Relaxed structures: CsKNaP

Films of CsKNaP with (10-10) faces were cut to different thicknesses. Each has the bulk's composition, and bare surfaces. Indices refer to the conventional cell of the ordered crystal (P-3m1). The in-plane lattice was held at the bulk's, and all atoms relaxed.

CsKNaP (P-3m1), relaxed in r2SCAN (our DFT code):
{"group": "P-3m1", "cell": {"a": 5.223, "c": 11.854}, "sites": [["Cs", "2d", "1/3", "2/3", 0.1127], ["K", "2d", "1/3", "2/3", 0.4234], ["Na", "2c", 0, 0, 0.2889], ["P", "2d", "1/3", "2/3", 0.7158]]}

CsKNaP (P-3m1), relaxed in PBEsol (our DFT code):
{"group": "P-3m1", "cell": {"a": 5.18, "c": 11.661}, "sites": [["Cs", "2d", "1/3", "2/3", 0.1119], ["K", "2d", "1/3", "2/3", 0.4234], ["Na", "2c", 0, 0, 0.2872], ["P", "2d", "1/3", "2/3", 0.7183]]}

CsKNaP (P-3m1), relaxed in r2SCAN+D3(BJ) (our DFT code):
{"group": "P-3m1", "cell": {"a": 5.197, "c": 11.491}, "sites": [["Cs", "2d", "1/3", "2/3", 0.1065], ["K", "2d", "1/3", "2/3", 0.423], ["Na", "2c", 0, 0, 0.2859], ["P", "2d", "1/3", "2/3", 0.7197]]}

The (10-10) surface of CsKNaP (P-3m1), 4.5 Å film, relaxed in r2SCAN (our DFT code):
8
Lattice="5.2233 0 0 0 11.8508 0 0 0 15.9899" pbc="T T F"
Cs 0 0.004 6.028
K 0 5.922 6.269
P 0 3.062 7.997
Na 2.612 3.139 8.003
Na 2.612 8.712 7.987
P 0 8.789 7.992
K 0 5.928 9.721
Cs 0 11.847 9.961

The (10-10) surface of CsKNaP (P-3m1), 4.5 Å film, relaxed in PBEsol (our DFT code):
8
Lattice="5.1797 0 0 0 11.67 0 0 0 15.9899" pbc="T T F"
Cs 0 0.006 6.058
K 0 5.829 6.275
P 0 2.997 7.997
Na 2.59 3.097 8.012
Na 2.59 8.573 7.978
P 0 8.673 7.993
K 0 5.84 9.715
Cs 0 11.664 9.931

The (10-10) surface of CsKNaP (P-3m1), 4.5 Å film, relaxed in r2SCAN+D3(BJ) (our DFT code):
8
Lattice="5.1971 0 0 0 11.4902 0 0 0 15.9899" pbc="T T F"
Cs 0 0 5.998
K 0 5.745 6.25
P 0 2.959 7.995
Na 2.599 3.047 7.996
Na 2.599 8.443 7.994
P 0 8.531 7.995
K 0 5.745 9.74
Cs 0 0 9.992

The (10-10) surface of CsKNaP (P-3m1), 4.5 Å film, relaxed in HSE06 (our DFT code):
8
Lattice="5.1863 0 0 0 12.6599 0 0 0 15.9899" pbc="T T F"
Cs 0 0.013 6.067
K 0 6.326 6.298
P 0 3.28 7.994
Na 2.593 3.347 8.012
Na 2.593 9.313 7.978
P 0 9.38 7.996
K 0 6.334 9.692
Cs 0 12.647 9.922

The (10-10) surface of CsKNaP (P-3m1), 9.0 Å film, relaxed in r2SCAN (our DFT code):
16
Lattice="5.2233 0 0 0 11.8508 0 0 0 20.4748" pbc="T T F"
Cs 0 1.195 5.96
K 0 7.336 6.308
Na 2.612 4.574 7.101
Na 2.612 9.656 7.841
P 0 10.193 7.896
P 0 4.384 7.968
Cs 2.612 1.235 9.146
K 0 7.252 9.955
K 2.612 4.599 10.519
Cs 0 10.615 11.329
P 2.612 7.466 12.507
P 2.612 1.658 12.579
Na 0 2.194 12.634
Na 0 7.277 13.373
K 2.612 4.515 14.167
Cs 2.612 10.655 14.514

The (10-10) surface of CsKNaP (P-3m1), 9.0 Å film, relaxed in PBEsol (our DFT code):
16
Lattice="5.1797 0 0 0 11.67 0 0 0 20.4748" pbc="T T F"
Cs 0 1.166 6.04
K 0 7.247 6.368
Na 2.59 4.493 7.085
P 0 4.296 8.017
Na 2.59 9.425 8.007
P 0 10.064 7.968
Cs 2.59 1.188 9.139
K 0 7.131 9.993
K 2.59 4.539 10.482
Cs 0 10.482 11.336
P 2.59 1.606 12.506
Na 0 2.245 12.468
P 2.59 7.374 12.458
Na 0 7.177 13.39
K 2.59 4.423 14.107
Cs 2.59 10.504 14.434

The (10-10) surface of CsKNaP (P-3m1), 9.0 Å film, relaxed in r2SCAN+D3(BJ) (our DFT code):
16
Lattice="5.1971 0 0 0 11.4902 0 0 0 20.4748" pbc="T T F"
Cs 0 1.152 5.923
K 0 7.089 6.253
Na 2.599 4.445 7.147
Na 2.599 9.268 7.902
P 0 9.863 7.907
P 0 4.211 7.992
Cs 2.599 1.165 9.121
K 0 7.026 9.925
K 2.599 4.465 10.55
Cs 0 10.325 11.353
P 2.599 7.279 12.483
P 2.599 1.627 12.567
Na 0 2.222 12.573
Na 0 7.045 13.327
K 2.599 4.401 14.222
Cs 2.599 10.338 14.552

The (10-10) surface of CsKNaP (P-3m1), 9.0 Å film, relaxed in LDA (SIESTA):
16
Lattice="5.128 0 0 0 10.976 0 0 0 20.4748" pbc="T T F"
Cs 0 1.074 6.071
K 0 6.767 6.372
Na 2.564 4.239 7.194
P 0 9.411 8.017
P 0 3.964 8.08
Na 2.564 8.708 8.165
Cs 2.564 1.082 9.115
K 0 6.682 9.975
K 2.564 4.294 10.5
Cs 0 9.894 11.36
Na 0 2.268 12.31
P 2.564 7.012 12.395
P 2.564 1.565 12.457
Na 0 6.737 13.281
K 2.564 4.209 14.103
Cs 2.564 9.902 14.404

The (10-10) surface of CsKNaP (P-3m1), 13.5 Å film, relaxed in r2SCAN (our DFT code):
24
Lattice="5.2233 0 0 0 11.8508 0 0 0 24.9596" pbc="T T F"
Cs 0 9.425 3.735
K 0 4.983 6.404
P 0 8.056 6.537
Na 2.612 8.147 7.284
Na 2.612 3.048 8.253
Cs 0 10.542 8.993
P 0 3.308 9.345
K 0 6.932 9.572
Cs 2.612 1.099 10.96
K 2.612 5.001 10.959
P 2.612 8.62 11.073
Na 0 3.204 12.491
Na 0 8.647 12.468
P 2.612 3.231 13.887
K 2.612 6.85 14
Cs 2.612 10.752 14
K 0 4.919 15.387
P 0 8.542 15.614
Cs 0 1.309 15.966
Na 2.612 8.803 16.706
Na 2.612 3.704 17.676
P 0 3.795 18.423
K 0 6.868 18.555
Cs 0 2.426 21.225

The (10-10) surface of CsKNaP (P-3m1), 13.5 Å film, relaxed in PBEsol (our DFT code):
24
Lattice="5.1797 0 0 0 11.67 0 0 0 24.9596" pbc="T T F"
Cs 0 9.185 3.9
K 0 4.881 6.507
P 0 7.911 6.692
Na 2.59 8.017 7.528
Na 2.59 2.945 8.258
Cs 0 10.418 9.008
P 0 3.182 9.412
K 0 6.794 9.668
Cs 2.59 1.031 10.97
K 2.59 4.839 11.003
P 2.59 8.55 11.042
Na 0 8.613 12.441
Na 0 3.057 12.518
P 2.59 3.12 13.918
K 2.59 6.831 13.956
Cs 2.59 10.639 13.99
K 0 4.876 15.291
P 0 8.488 15.547
Cs 0 1.252 15.952
Na 2.59 8.725 16.702
Na 2.59 3.653 17.432
P 0 3.759 18.267
K 0 6.789 18.452
Cs 0 2.485 21.06

The (10-10) surface of CsKNaP (P-3m1), 13.5 Å film, relaxed in r2SCAN+D3(BJ) (our DFT code):
24
Lattice="5.1971 0 0 0 11.4902 0 0 0 24.9596" pbc="T T F"
Cs 0 9.288 3.789
K 0 4.784 6.381
P 0 7.837 6.547
Na 2.599 7.921 7.342
Na 2.599 2.942 8.258
Cs 0 10.327 8.961
P 0 3.16 9.355
K 0 6.715 9.572
Cs 2.599 0.994 10.945
K 2.599 4.844 10.976
P 2.599 8.399 11.055
Na 0 8.436 12.443
Na 0 3.054 12.516
P 2.599 3.091 13.905
K 2.599 6.647 13.984
Cs 2.599 10.496 14.014
K 0 4.775 15.387
P 0 8.33 15.605
Cs 0 1.163 15.999
Na 2.599 8.548 16.702
Na 2.599 3.569 17.618
P 0 3.653 18.413
K 0 6.706 18.578
Cs 0 2.203 21.171

The (10-10) surface of CsKNaP (P-3m1), 13.5 Å film, relaxed in HSE06 (our DFT code):
24
Lattice="5.1863 0 0 0 12.6599 0 0 0 24.9596" pbc="T T F"
Cs 0 9.8 3.841
K 0 5.447 6.504
P 0 8.523 6.638
Na 2.593 8.624 7.447
Na 2.593 3.35 8.279
Cs 0 10.947 9.16
P 0 3.691 9.369
K 0 7.322 9.625
K 2.593 5.388 10.945
Cs 2.593 1.487 11.074
P 2.593 8.994 11.086
Na 0 3.656 12.467
Na 0 9.004 12.492
P 2.593 3.666 13.874
Cs 2.593 11.173 13.886
K 2.593 7.272 14.015
K 0 5.338 15.334
P 0 8.969 15.591
Cs 0 1.713 15.8
Na 2.593 9.31 16.68
Na 2.593 4.036 17.513
P 0 4.137 18.322
K 0 7.213 18.455
Cs 0 2.86 21.119
